Relaxed point defects in SrNb2O4 (Pbcm)

Each is one defect in a periodic cell, named by the atoms that it adds and removes. Nearby atoms may have rearranged, and its site needn't be the most stable one. Unless it was free, the lattice is the bulk crystal's, which may come from another functional.

Nb in place of one O atom (Nb33O63Sr16, charge -3), loosely relaxed in r2SCAN:
112
Lattice="0 0 -11.7577 10.1831 0 -5.8788 0 -12.5365 0" pbc="T T T"
O 7.683 -10.724 -16.168
Nb 9.364 -9.43 -16.167
O 7.682 -8.107 -16.168
Sr 9.202 -6.188 -16.167
O 5.13 -10.724 -14.671
Nb 6.84 -9.39 -14.697
O 5.064 -4.487 -14.665
Nb 8.427 -3.149 -14.697
O 10.12 -1.807 -14.702
O 10.098 -4.514 -14.626
O 7.615 -1.814 -13.257
O 2.589 -10.667 -13.228
O 7.685 -10.67 -13.219
Nb 4.28 -9.356 -13.228
Nb 9.37 -9.356 -13.226
O 2.602 -8.069 -13.23
O 7.699 -8.055 -13.237
Sr 6.087 -6.265 -13.228
O 7.581 -4.422 -13.216
Nb 5.906 -3.069 -13.208
Sr 4.034 -0.096 -13.176
Sr 9.187 -0.065 -13.237
O 5.143 -10.69 -11.785
Nb 1.748 -9.384 -11.757
Nb 6.845 -9.363 -11.762
O 10.108 -4.502 -11.764
Nb 3.216 -3.337 -11.794
Nb 8.437 -3.131 -11.757
O 5.402 -1.54 -11.776
O 0.028 -8.062 -11.724
O 5.128 -8.042 -11.739
O 5.118 -4.475 -11.741
O 10.14 -1.776 -11.725
Sr 0.934 -12.503 -10.29
Sr 6.238 -12.408 -10.29
O 2.574 -10.674 -10.289
O 7.733 -10.65 -10.288
Nb 4.275 -9.417 -10.288
Nb 9.387 -9.403 -10.288
O 2.591 -8.097 -10.289
O 7.686 -8.08 -10.29
Sr 4.145 -6.211 -10.289
Sr 9.171 -6.191 -10.287
O 2.373 -4.653 -10.292
O 7.584 -4.446 -10.289
Nb 0.817 -3.159 -10.289
Nb 5.939 -3.068 -10.288
O 7.674 -1.831 -10.288
Nb 3.516 -1.509 -10.282
O 0.027 -8.062 -8.853
O 10.14 -1.77 -8.851
O 0.029 -10.721 -8.785
O 5.143 -10.689 -8.793
Nb 1.748 -9.384 -8.82
Nb 6.844 -9.363 -8.815
O 5.128 -8.041 -8.837
O 5.119 -4.474 -8.836
O 10.108 -4.506 -8.81
Nb 3.21 -3.343 -8.778
Nb 8.438 -3.13 -8.818
O 5.399 -1.54 -8.804
O 7.684 -10.668 -7.36
Nb 9.371 -9.355 -7.35
Sr 0.952 -6.314 -7.358
O 7.583 -4.421 -7.36
Nb 5.905 -3.068 -7.367
Sr 4.032 -0.096 -7.397
O 2.589 -10.666 -7.349
Nb 4.28 -9.356 -7.348
O 2.601 -8.069 -7.346
O 7.698 -8.054 -7.341
Sr 6.088 -6.264 -7.348
Nb 0.784 -3.143 -7.319
O 2.458 -1.912 -7.276
O 7.61 -1.813 -7.32
Sr 9.184 -0.062 -7.341
O 2.422 -4.539 -7.136
O 0.038 -10.729 -5.901
O 5.13 -10.724 -5.906
Nb 1.753 -9.391 -5.88
Nb 6.839 -9.39 -5.88
O 0.043 -8.049 -5.852
O 5.128 -8.05 -5.851
O 5.064 -4.483 -5.909
O 10.098 -4.513 -5.948
Nb 3.336 -3.161 -5.853
Nb 8.426 -3.148 -5.877
O 10.119 -1.804 -5.875
O 5.052 -1.8 -5.84
Sr 1.006 -12.513 -4.411
Sr 6.051 -12.516 -4.41
O 2.602 -10.715 -4.41
Nb 4.282 -9.426 -4.409
O 2.592 -8.11 -4.41
Sr 4.068 -6.198 -4.408
O 2.478 -4.466 -4.406
O 7.562 -4.482 -4.409
Nb 0.794 -3.174 -4.407
Nb 5.902 -3.178 -4.408
O 2.492 -1.845 -4.406
O 7.582 -1.846 -4.408
O 0.044 -8.048 -2.969
O 5.128 -8.049 -2.967
Nb 3.337 -3.161 -2.959
O 5.053 -1.8 -2.976
O 0.039 -10.728 -2.919
Nb 1.753 -9.39 -2.938
O 2.422 -4.535 -1.674
Sr 0.953 -6.312 -1.461
Nb 0.78 -3.14 -1.498
O 2.458 -1.909 -1.539
O 0.029 -10.722 -0.036

Nb in place of one O atom (Nb33O63Sr16, charge -2, atomic moments summing to 0.5 μB), loosely relaxed in r2SCAN:
112
Lattice="0 0 -11.7577 10.1831 0 -5.8788 0 -12.5365 0" pbc="T T T"
O 7.692 -10.718 -16.159
Nb 9.369 -9.421 -16.159
O 7.683 -8.102 -16.168
Sr 9.196 -6.19 -16.147
O 5.14 -10.716 -14.676
Nb 6.844 -9.383 -14.693
O 5.067 -4.487 -14.679
Nb 8.427 -3.14 -14.698
O 10.117 -1.799 -14.708
O 10.106 -4.483 -14.614
O 7.616 -1.814 -13.262
Sr 4.06 -0.04 -13.301
O 2.592 -10.653 -13.231
O 7.688 -10.66 -13.218
Nb 4.282 -9.35 -13.222
Nb 9.375 -9.341 -13.218
O 2.6 -8.065 -13.221
O 7.703 -8.054 -13.228
Sr 6.104 -6.286 -13.246
O 7.598 -4.415 -13.22
Nb 5.911 -3.078 -13.213
Sr 9.169 -0.041 -13.229
O 2.554 -1.981 -13.087
O 5.146 -10.705 -11.782
Nb 6.845 -9.369 -11.755
O 5.17 -4.581 -11.752
O 10.132 -4.465 -11.766
Nb 3.246 -3.585 -11.777
Nb 8.444 -3.116 -11.758
O 5.433 -1.485 -11.807
Nb 1.751 -9.388 -11.748
O 0.029 -8.062 -11.717
O 5.131 -8.052 -11.728
O 10.138 -1.753 -11.719
Nb 3.464 -1.498 -10.671
Sr 0.896 -12.492 -10.261
Sr 6.219 -12.425 -10.253
O 2.569 -10.675 -10.266
O 7.732 -10.669 -10.288
Nb 4.277 -9.433 -10.283
Nb 9.385 -9.404 -10.285
O 2.598 -8.104 -10.283
O 7.687 -8.086 -10.28
Sr 9.181 -6.192 -10.304
O 7.598 -4.441 -10.297
Nb 0.821 -3.193 -10.264
Nb 5.934 -3.134 -10.345
O 7.641 -1.83 -10.271
Sr 4.166 -6.262 -10.22
O 2.404 -4.674 -10.133
O 5 -1.763 -8.96
O 0.029 -10.703 -8.768
O 5.142 -10.714 -8.78
Nb 1.749 -9.374 -8.811
Nb 6.851 -9.378 -8.81
O 5.141 -8.059 -8.824
O 0.034 -8.044 -8.844
O 5.11 -4.484 -8.817
O 10.104 -4.474 -8.81
Nb 3.291 -3.219 -8.758
Nb 8.429 -3.117 -8.819
O 10.155 -1.767 -8.825
O 7.689 -10.681 -7.352
Sr 0.992 -6.288 -7.366
O 7.569 -4.404 -7.362
Nb 5.882 -3.085 -7.372
O 7.559 -1.785 -7.36
Sr 4.021 -0.058 -7.433
O 2.586 -10.665 -7.341
Nb 4.284 -9.357 -7.339
Nb 9.373 -9.36 -7.344
O 2.613 -8.058 -7.341
O 7.702 -8.064 -7.338
Sr 6.105 -6.281 -7.323
Nb 0.789 -3.096 -7.327
O 2.474 -1.844 -7.276
Sr 9.206 -0.059 -7.319
O 2.435 -4.447 -7.22
O 0.04 -10.718 -5.901
O 5.127 -10.733 -5.905
Nb 1.754 -9.38 -5.874
Nb 6.843 -9.394 -5.875
O 5.049 -4.468 -5.913
O 10.087 -4.523 -5.945
Nb 8.418 -3.14 -5.882
O 5.048 -1.782 -5.866
O 10.137 -1.829 -5.852
O 0.048 -8.034 -5.848
O 5.133 -8.049 -5.846
Nb 3.333 -3.125 -5.844
Sr 0.997 -12.486 -4.415
Sr 6.074 -12.503 -4.428
O 2.605 -10.71 -4.404
Nb 4.284 -9.422 -4.406
O 2.594 -8.102 -4.406
Sr 4.061 -6.197 -4.398
O 7.558 -4.47 -4.416
O 2.478 -4.436 -4.419
Nb 5.899 -3.17 -4.414
Nb 0.801 -3.147 -4.396
O 2.499 -1.821 -4.364
O 7.582 -1.844 -4.416
O 0.036 -8.05 -2.967
O 5.129 -8.047 -2.968
O 5.06 -1.808 -2.976
O 0.042 -10.728 -2.913
Nb 1.755 -9.384 -2.934
Nb 3.348 -3.162 -2.936
O 2.404 -4.566 -1.712
Sr 0.925 -6.335 -1.466
Nb 0.788 -3.15 -1.465
O 0.03 -10.72 -0.025

O in place of one Sr atom (Nb32O65Sr15, charge -2), loosely relaxed in r2SCAN:
112
Lattice="0 0 -11.7577 10.1831 0 -5.8788 0 -12.5365 0" pbc="T T T"
Sr 9.182 -6.215 -16.163
O 7.714 -10.705 -16.109
Nb 9.385 -9.384 -16.098
O 7.672 -8.097 -16.123
O 10.125 -1.908 -14.761
Nb 6.853 -9.398 -14.654
O 5.139 -8.063 -14.698
O 10.146 -4.506 -14.697
Nb 8.421 -3.165 -14.733
O 5.136 -10.748 -14.628
Sr 9.335 -0.023 -13.586
Nb 5.894 -3.082 -13.256
O 7.598 -1.794 -13.279
O 7.724 -10.678 -13.195
O 2.599 -10.637 -13.184
Nb 4.299 -9.358 -13.195
Nb 9.389 -9.325 -13.182
O 2.636 -8.054 -13.202
O 7.697 -8.058 -13.18
Sr 6.088 -6.298 -13.233
O 7.574 -4.419 -13.247
Sr 3.949 -0.046 -13.116
O 5.141 -10.732 -11.753
O 5.051 -4.477 -11.814
O 10.123 -4.485 -11.814
Nb 3.321 -3.152 -11.783
Nb 8.423 -3.119 -11.798
O 10.132 -1.786 -11.79
Nb 1.796 -9.359 -11.694
Nb 6.863 -9.4 -11.72
O 0.05 -8.037 -11.699
O 5.16 -8.049 -11.703
O 5.041 -1.79 -11.746
O 0.108 -10.648 -11.648
O 0.268 -12.083 -11.299
Sr 6.126 -12.495 -10.303
Nb 9.39 -9.433 -10.252
Sr 4.118 -6.206 -10.29
Sr 9.164 -6.218 -10.298
O 2.474 -4.483 -10.318
O 7.563 -4.459 -10.333
Nb 0.807 -3.166 -10.329
Nb 5.89 -3.169 -10.315
O 2.497 -1.906 -10.327
O 7.584 -1.856 -10.309
O 7.715 -10.718 -10.246
O 2.624 -10.635 -10.245
Nb 4.299 -9.418 -10.246
O 2.626 -8.068 -10.234
O 7.697 -8.118 -10.243
Nb 3.321 -3.14 -8.858
O 5.044 -1.793 -8.874
O 10.13 -1.822 -8.871
O 5.153 -10.739 -8.763
Nb 1.773 -9.37 -8.786
Nb 6.862 -9.405 -8.775
O 5.16 -8.055 -8.806
O 0.051 -8.002 -8.799
O 5.047 -4.482 -8.811
O 10.133 -4.507 -8.833
Nb 8.418 -3.153 -8.849
O 0.06 -10.597 -8.745
O 7.565 -4.45 -7.395
O 2.501 -4.429 -7.372
Nb 0.796 -3.123 -7.386
Nb 5.885 -3.106 -7.375
O 2.465 -1.832 -7.374
O 7.574 -1.847 -7.372
Sr 4.012 -0.048 -7.43
O 2.599 -10.661 -7.307
O 7.709 -10.686 -7.302
Nb 4.299 -9.367 -7.311
Nb 9.384 -9.366 -7.318
O 2.639 -8.058 -7.298
O 7.708 -8.076 -7.307
Sr 1.024 -6.303 -7.33
Sr 6.085 -6.316 -7.324
Sr 9.23 -0.098 -7.263
O 5.14 -10.752 -5.876
O 0.051 -10.718 -5.892
O 5.029 -4.481 -5.927
O 10.137 -4.531 -5.932
Nb 8.414 -3.192 -5.909
Nb 3.326 -3.135 -5.909
O 10.099 -1.957 -5.921
O 5.036 -1.785 -5.885
Nb 1.764 -9.388 -5.842
Nb 6.861 -9.404 -5.836
O 5.146 -8.068 -5.812
O 0.057 -8.04 -5.801
Sr 0.94 -12.502 -4.436
Sr 6.099 -12.503 -4.392
O 2.599 -10.732 -4.369
Nb 4.291 -9.448 -4.372
O 2.608 -8.114 -4.369
Sr 4.088 -6.221 -4.403
O 2.476 -4.469 -4.448
O 7.531 -4.495 -4.432
Nb 0.796 -3.175 -4.447
Nb 5.88 -3.168 -4.434
O 7.58 -1.878 -4.446
O 2.476 -1.848 -4.438
Nb 3.326 -3.141 -2.971
O 5.024 -1.777 -2.978
O 0.058 -10.737 -2.877
Nb 1.761 -9.392 -2.901
O 0.045 -8.056 -2.94
O 5.042 -4.474 -2.932
Sr 1.004 -6.323 -1.468
O 2.504 -4.45 -1.515
Nb 0.793 -3.151 -1.504
O 2.456 -1.858 -1.512

O in place of one Sr atom (Nb32O65Sr15, charge -4), loosely relaxed in r2SCAN:
112
Lattice="0 0 -11.7577 10.1831 0 -5.8788 0 -12.5365 0" pbc="T T T"
O 10.167 -2.034 -17.609
O 7.639 -10.461 -16.158
Nb 9.397 -9.323 -16.167
O 7.676 -7.983 -16.167
Sr 9.259 -6.218 -16.168
O 8.714 -0.025 -16.231
O 5.18 -10.714 -14.682
Nb 6.851 -9.294 -14.69
Nb 8.444 -3.275 -14.693
O 10.161 -2.035 -14.728
O 5.033 -4.519 -14.648
Sr 9.251 -0.007 -14.029
O 7.725 -10.627 -13.266
O 7.634 -1.86 -13.282
Sr 4.068 -0.043 -13.265
O 2.613 -10.667 -13.227
Nb 4.308 -9.362 -13.227
Nb 9.399 -9.305 -13.225
O 2.656 -8.055 -13.24
O 7.717 -8.012 -13.188
Sr 6.077 -6.308 -13.231
O 7.596 -4.476 -13.174
Nb 5.925 -3.114 -13.229
O 5.161 -10.751 -11.795
O 0.089 -10.53 -11.768
Nb 6.872 -9.391 -11.76
O 5.081 -4.477 -11.777
O 10.156 -4.507 -11.766
Nb 3.358 -3.146 -11.754
Nb 8.455 -3.132 -11.765
O 10.159 -1.833 -11.763
Nb 1.791 -9.354 -11.745
O 0.084 -7.973 -11.746
O 5.16 -8.05 -11.726
O 5.075 -1.775 -11.742
Sr 6.151 -12.483 -10.293
O 7.728 -10.708 -10.287
O 2.611 -10.646 -10.289
Nb 4.306 -9.433 -10.288
Nb 9.395 -9.416 -10.287
O 2.651 -8.064 -10.29
O 7.693 -8.1 -10.287
Sr 4.158 -6.22 -10.287
Sr 9.164 -6.215 -10.288
O 2.537 -4.506 -10.288
O 7.588 -4.445 -10.287
Nb 0.851 -3.241 -10.29
Nb 5.922 -3.151 -10.288
O 2.505 -1.925 -10.288
O 7.615 -1.842 -10.286
O 5.162 -8.049 -8.852
O 5.161 -10.75 -8.785
O 0.09 -10.531 -8.81
Nb 1.791 -9.352 -8.833
Nb 6.873 -9.392 -8.813
O 0.084 -7.973 -8.832
O 0.017 -4.579 -8.764
O 5.081 -4.476 -8.798
O 10.156 -4.508 -8.811
Nb 3.357 -3.147 -8.823
Nb 8.455 -3.131 -8.809
O 5.074 -1.776 -8.833
O 10.16 -1.829 -8.814
O 2.613 -10.662 -7.353
Nb 4.31 -9.361 -7.351
Nb 9.4 -9.305 -7.351
O 7.718 -8.014 -7.385
O 7.598 -4.471 -7.396
O 7.727 -10.628 -7.309
O 2.657 -8.054 -7.339
Sr 1.047 -6.32 -7.305
Sr 6.081 -6.307 -7.345
O 2.545 -4.452 -7.333
Nb 0.832 -3.162 -7.342
Nb 5.926 -3.112 -7.346
O 7.634 -1.856 -7.293
O 2.496 -1.843 -7.347
Sr 4.056 -0.043 -7.326
Sr 9.307 -0.013 -6.653
O 0.057 -10.69 -5.923
O 5.178 -10.714 -5.902
Nb 1.769 -9.392 -5.88
Nb 6.854 -9.299 -5.883
O 5.113 -8.023 -5.857
O 5.034 -4.516 -5.928
Nb 8.446 -3.267 -5.878
Nb 3.351 -3.142 -5.874
O 0.065 -8.026 -5.828
O 5.084 -1.827 -5.847
Sr 6.425 -12.523 -4.45
Sr 0.817 -12.5 -4.424
O 2.591 -10.747 -4.412
Nb 4.294 -9.439 -4.41
O 2.608 -8.112 -4.411
Sr 4.088 -6.231 -4.41
O 7.531 -4.615 -4.41
O 2.489 -4.475 -4.41
Nb 5.887 -3.267 -4.408
Nb 0.82 -3.176 -4.41
O 7.551 -2.115 -4.4
O 2.489 -1.838 -4.409
O 0.067 -8.026 -2.991
O 5.109 -8.021 -2.963
O 5.087 -1.827 -2.973
O 0.058 -10.696 -2.897
Nb 1.77 -9.395 -2.94
Nb 3.352 -3.142 -2.947
Sr 1.049 -6.32 -1.515
O 2.547 -4.453 -1.485
Nb 0.835 -3.163 -1.479
O 2.499 -1.842 -1.472
O 0.015 -4.577 -0.055

O in place of one Sr atom (Nb32O65Sr15, charge -3, atomic moments summing to 0.9 μB), relaxed in r2SCAN:
112
Lattice="0 0 -11.7577 10.1831 0 -5.8788 0 -12.5365 0" pbc="T T T"
O 10.148 -1.982 -17.607
O 7.664 -10.537 -16.179
Nb 9.401 -9.346 -16.178
O 7.68 -8.022 -16.179
Sr 9.239 -6.216 -16.173
O 8.675 -0.003 -16.162
O 5.164 -10.729 -14.687
Nb 6.854 -9.33 -14.704
O 5.039 -4.496 -14.661
Nb 8.443 -3.24 -14.698
O 10.147 -1.982 -14.733
Sr 9.308 -0.014 -13.756
O 7.723 -10.644 -13.27
O 7.628 -1.837 -13.274
O 2.606 -10.663 -13.24
Nb 4.304 -9.36 -13.239
Nb 9.394 -9.311 -13.236
O 2.646 -8.059 -13.248
O 7.707 -8.028 -13.213
Sr 6.082 -6.304 -13.245
O 7.593 -4.455 -13.188
Nb 5.919 -3.1 -13.231
Sr 4.045 -0.039 -13.216
O 5.154 -10.744 -11.802
O 0.072 -10.567 -11.783
Nb 1.778 -9.364 -11.757
Nb 6.864 -9.391 -11.771
O 0.073 -7.987 -11.753
O 5.076 -4.472 -11.783
O 10.154 -4.491 -11.772
Nb 3.353 -3.142 -11.755
Nb 8.45 -3.124 -11.767
O 10.151 -1.803 -11.772
O 5.155 -8.048 -11.741
O 5.07 -1.776 -11.738
Sr 6.139 -12.481 -10.296
O 2.606 -10.651 -10.301
O 7.72 -10.705 -10.3
Nb 4.299 -9.428 -10.3
Nb 9.392 -9.42 -10.299
O 2.636 -8.075 -10.301
O 7.692 -8.103 -10.301
Sr 4.138 -6.219 -10.295
Sr 9.165 -6.213 -10.294
O 2.521 -4.488 -10.291
O 7.588 -4.438 -10.291
Nb 0.839 -3.212 -10.291
Nb 5.916 -3.152 -10.291
O 2.502 -1.913 -10.291
O 7.608 -1.84 -10.29
O 5.155 -8.049 -8.858
O 5.154 -10.742 -8.797
O 0.069 -10.568 -8.815
Nb 1.777 -9.365 -8.844
Nb 6.865 -9.391 -8.828
O 0.074 -7.987 -8.845
O 0.002 -4.552 -8.775
O 5.074 -4.472 -8.8
O 10.153 -4.492 -8.812
Nb 3.353 -3.142 -8.827
Nb 8.45 -3.125 -8.814
O 5.07 -1.777 -8.843
O 10.151 -1.804 -8.811
O 2.606 -10.664 -7.362
Nb 4.304 -9.361 -7.359
Nb 9.395 -9.311 -7.362
O 2.645 -8.061 -7.354
O 7.708 -8.029 -7.387
O 7.593 -4.455 -7.392
Nb 5.919 -3.101 -7.352
Sr 4.048 -0.04 -7.366
O 7.724 -10.644 -7.332
Sr 1.041 -6.315 -7.322
Sr 6.082 -6.304 -7.349
O 2.534 -4.438 -7.336
Nb 0.824 -3.145 -7.35
O 2.49 -1.837 -7.35
O 7.628 -1.839 -7.307
Sr 9.297 -0.015 -6.813
O 0.05 -10.712 -5.94
O 5.166 -10.73 -5.911
Nb 1.764 -9.394 -5.891
Nb 6.854 -9.33 -5.895
O 5.12 -8.035 -5.863
O 5.039 -4.494 -5.922
Nb 8.443 -3.242 -5.883
Nb 3.349 -3.133 -5.878
O 5.076 -1.804 -5.852
O 0.06 -8.032 -5.843
Sr 0.865 -12.491 -4.414
Sr 6.285 -12.512 -4.411
O 2.594 -10.74 -4.422
Nb 4.293 -9.439 -4.421
O 2.608 -8.112 -4.423
Sr 4.089 -6.225 -4.415
O 7.536 -4.573 -4.411
O 2.489 -4.461 -4.412
Nb 0.815 -3.163 -4.413
Nb 5.892 -3.227 -4.412
O 7.579 -2.04 -4.414
O 2.49 -1.834 -4.411
Nb 1.764 -9.393 -2.952
O 0.061 -8.03 -2.998
O 5.121 -8.034 -2.977
O 5.076 -1.802 -2.972
O 0.051 -10.709 -2.902
Nb 3.349 -3.133 -2.947
Sr 1.041 -6.315 -1.513
O 2.536 -4.439 -1.487
Nb 0.825 -3.145 -1.477
O 2.49 -1.837 -1.474
O 0.004 -4.552 -0.051

O in place of one Nb atom (Nb31O65Sr16, charge -1), loosely relaxed in r2SCAN:
112
Lattice="0 0 -11.7577 10.1831 0 -5.8788 0 -12.5365 0" pbc="T T T"
O 7.682 -10.708 -16.16
Nb 9.38 -9.453 -16.158
O 7.705 -8.098 -16.168
Sr 9.271 -6.167 -16.183
O 5.13 -10.743 -14.668
Nb 6.838 -9.377 -14.701
Nb 8.418 -3.128 -14.616
O 9.887 -4.526 -14.504
O 9.701 -1.611 -14.498
Nb 5.888 -3.13 -13.28
O 2.586 -10.699 -13.244
O 7.65 -10.645 -13.235
Nb 4.273 -9.376 -13.227
Nb 9.372 -9.354 -13.228
O 2.594 -8.101 -13.211
O 7.692 -8.063 -13.218
Sr 6.082 -6.328 -13.248
O 7.542 -4.416 -13.218
O 7.5 -1.856 -13.196
Sr 4.023 -0.064 -13.157
Sr 9.029 -12.526 -13.023
O 5.127 -10.75 -11.791
Nb 6.831 -9.393 -11.753
O 5.095 -4.47 -11.82
O 10.145 -4.458 -11.793
Nb 8.423 -3.153 -11.751
O 5.192 -1.835 -11.827
Nb 1.74 -9.447 -11.743
O 0.052 -8.087 -11.727
O 5.116 -8.07 -11.73
Nb 3.448 -3.089 -11.739
O 10.124 -1.805 -11.724
O 3.069 -1.525 -10.562
O 2.739 -4.403 -10.465
Sr 6.027 -12.504 -10.293
O 2.568 -10.761 -10.273
O 7.686 -10.74 -10.299
Nb 4.262 -9.46 -10.284
Nb 9.368 -9.435 -10.285
O 2.583 -8.145 -10.285
O 7.675 -8.117 -10.28
Sr 4.117 -6.243 -10.291
Sr 9.196 -6.238 -10.316
O 7.581 -4.493 -10.301
Nb 5.94 -3.174 -10.308
O 7.6 -1.83 -10.312
Sr 1.017 -0.428 -10.138
O 1.428 -2.742 -9.261
Nb 3.33 -3.024 -8.956
Nb 8.424 -3.141 -8.87
O 10.138 -1.817 -8.884
O 0.02 -10.744 -8.769
O 5.131 -10.746 -8.784
Nb 1.74 -9.434 -8.816
Nb 6.839 -9.411 -8.817
O 0.051 -8.073 -8.845
O 5.127 -8.075 -8.844
O 10.143 -4.472 -8.848
O 5.057 -4.449 -8.82
O 5.106 -1.792 -8.848
Nb 0.732 -3.015 -7.453
O 2.6 -8.08 -7.356
O 7.697 -8.08 -7.353
Sr 1.005 -6.254 -7.378
Sr 6.096 -6.314 -7.368
O 7.561 -4.403 -7.399
O 2.469 -4.344 -7.436
Nb 5.878 -3.099 -7.38
O 7.575 -1.836 -7.39
Sr 9.187 -0.022 -7.365
O 2.597 -10.686 -7.326
O 7.674 -10.687 -7.341
Nb 4.279 -9.366 -7.343
Nb 9.373 -9.376 -7.341
O 2.504 -1.71 -7.289
Sr 4.117 -0.022 -7.343
O 10.022 -4.491 -6.097
Nb 8.438 -3.151 -5.989
O 10.056 -1.827 -6.022
O 0.046 -10.722 -5.892
O 5.14 -10.737 -5.891
Nb 1.75 -9.388 -5.878
Nb 6.848 -9.389 -5.874
O 5.132 -8.052 -5.854
O 0.042 -8.05 -5.854
O 5.032 -4.476 -5.947
Nb 3.318 -3.114 -5.939
O 5.059 -1.796 -5.863
O 2.482 -4.457 -4.462
O 7.643 -4.426 -4.472
Nb 0.811 -3.173 -4.454
Nb 5.909 -3.183 -4.451
O 7.627 -1.902 -4.472
Sr 1.04 -12.496 -4.435
Sr 6.125 -12.507 -4.385
O 2.606 -10.716 -4.41
Nb 4.281 -9.433 -4.405
O 2.589 -8.111 -4.4
Sr 4.075 -6.227 -4.449
O 2.503 -1.863 -4.424
O 0.035 -8.063 -2.962
O 5.114 -8.051 -2.968
O 5.036 -4.499 -2.961
Nb 3.318 -3.148 -2.96
O 5.035 -1.811 -2.997
O 0.04 -10.75 -2.923
Nb 1.745 -9.404 -2.936
Sr 1.003 -6.316 -1.465
O 2.434 -4.376 -1.461
Nb 0.734 -3.113 -1.514
O 2.428 -1.847 -1.482
O 0.028 -10.759 -0.015

O in place of one Nb atom (Nb31O65Sr16, charge -3, atomic moments summing to 1.6 μB), loosely relaxed in r2SCAN:
112
Lattice="0 0 -11.7577 10.1831 0 -5.8788 0 -12.5365 0" pbc="T T T"
O 10.113 -4.481 -17.577
O 10.137 -1.821 -17.588
Nb 9.333 -9.438 -16.221
O 7.572 -1.843 -16.12
Sr 9.035 -6.232 -16.04
O 5.193 -10.769 -14.739
Nb 6.869 -9.449 -14.727
Nb 8.42 -3.119 -14.653
O 10.147 -1.795 -14.697
O 5.044 -4.466 -14.618
O 10.125 -4.465 -14.619
Nb 9.4 -9.381 -13.265
Nb 4.304 -9.34 -13.348
O 7.72 -8.09 -13.264
Sr 9.229 -0.032 -13.255
O 7.711 -10.714 -13.235
Sr 6.091 -6.347 -13.234
O 2.487 -4.452 -13.179
O 7.582 -4.417 -13.189
Nb 5.895 -3.1 -13.182
O 2.471 -1.837 -13.168
O 7.574 -1.798 -13.176
Sr 4.12 -0.032 -13.208
Sr 1.51 -6.784 -12.362
O 5.137 -10.727 -11.818
Nb 6.857 -9.404 -11.786
O 5.151 -8.053 -11.769
O 5.064 -4.484 -11.746
O 10.134 -4.469 -11.736
Nb 3.328 -3.161 -11.716
Nb 8.424 -3.131 -11.71
O 5.042 -1.811 -11.681
O 10.134 -1.781 -11.691
Sr 1.067 -12.369 -10.439
Sr 6.087 -12.463 -10.301
O 7.716 -10.731 -10.317
Nb 4.248 -9.418 -10.34
Nb 9.405 -9.437 -10.294
O 7.711 -8.109 -10.333
O 2.649 -8.01 -10.281
O 2.72 -10.763 -10.196
Sr 4.215 -6.232 -10.202
O 2.485 -4.497 -10.247
O 7.582 -4.458 -10.238
Nb 0.799 -3.173 -10.248
Nb 5.899 -3.172 -10.241
O 2.491 -1.868 -10.248
O 7.579 -1.842 -10.239
Sr 9.265 -6.238 -10.131
Nb 1.79 -9.379 -8.924
Nb 6.86 -9.395 -8.863
O 0.047 -8.058 -8.872
O 5.168 -8.048 -8.863
O 0.074 -10.742 -8.844
O 5.151 -10.726 -8.836
O 10.119 -4.429 -8.759
Nb 3.328 -3.148 -8.777
Nb 8.423 -3.128 -8.768
O 5.042 -1.799 -8.811
O 10.144 -1.805 -8.787
O 5.056 -4.475 -8.728
O 2.596 -10.671 -7.424
O 7.666 -10.673 -7.41
Nb 4.295 -9.365 -7.4
O 2.612 -8.083 -7.401
O 7.666 -8.1 -7.4
Sr 4.048 -0.02 -7.399
Sr 9.152 -0.003 -7.358
Nb 9.411 -9.315 -7.288
Sr 1.003 -6.335 -7.344
O 2.484 -4.423 -7.303
O 7.57 -4.412 -7.297
Nb 0.798 -3.098 -7.306
Nb 5.884 -3.1 -7.297
O 2.477 -1.818 -7.309
O 7.559 -1.81 -7.296
Sr 6.095 -6.326 -7.242
O 5.136 -10.793 -5.983
Nb 1.758 -9.424 -5.95
O 0.054 -10.765 -5.93
Nb 6.824 -9.423 -5.928
O 0.05 -8.071 -5.881
O 5.12 -8.065 -5.884
O 9.908 -10.86 -5.849
O 5.023 -4.478 -5.837
Nb 3.322 -3.137 -5.833
Nb 8.42 -3.133 -5.832
O 5.018 -1.788 -5.823
O 9.743 -7.874 -5.749
O 2.606 -8.164 -4.559
O 2.629 -10.728 -4.519
Nb 4.315 -9.468 -4.496
Sr 6.079 -12.492 -4.449
O 7.662 -10.743 -4.432
O 7.603 -8.158 -4.405
O 2.463 -4.441 -4.371
O 7.534 -4.43 -4.358
Nb 0.793 -3.156 -4.36
Nb 5.872 -3.16 -4.365
O 2.489 -1.849 -4.358
Sr 1.028 -12.453 -4.35
Sr 3.938 -6.299 -4.152
O 5.281 -8.114 -3.075
Nb 1.852 -9.332 -2.953
O 0.032 -8.048 -3.037
O 0.056 -10.736 -2.927
Nb 3.318 -3.143 -2.885
O 5.039 -1.798 -2.923
O 3.069 -7.733 -2.005
O 2.825 -10.749 -1.806
Nb 0.796 -3.156 -1.418
O 1.166 -9.108 -1.129
